Relaxed structures from a DFT study of the gas-phase protolysis ScCl3 + CH3OH → Sc(CH3O)Cl2 + HCl

They can include metastable forms and fragments. Learned potentials proposed many of the starting structures.

A free molecule (1 C, 2 Cl, 3 H, 1 O and 1 Sc atoms, singlet), relaxed in ωB97X-D3(BJ):
8
pbc="F F F"
Sc -0.335 -0.467 1.607
C 0.299 0.415 -1.428
H -0.641 0.598 -1.974
H 0.904 1.337 -1.442
H 0.86 -0.379 -1.95
O 0.03 0.029 -0.106
Cl 1.333 -0.303 3.186
Cl -2.449 -1.231 2.108

The reactants' complex (1 C, 3 Cl, 4 H, 1 O and 1 Sc atoms, singlet), relaxed in ωB97X-D3(BJ):
10
pbc="F F F"
Sc -0.447 -0.126 1.603
Cl -0.695 1.926 2.607
Cl 1.233 -1.554 2.23
Cl -2.334 -1.152 0.792
C 0.423 -0.169 -1.427
H 0.704 -1.172 -1.083
H 1.216 0.235 -2.072
H -0.54 -0.213 -1.956
O 0.301 0.649 -0.241
H 0.139 1.578 -0.454
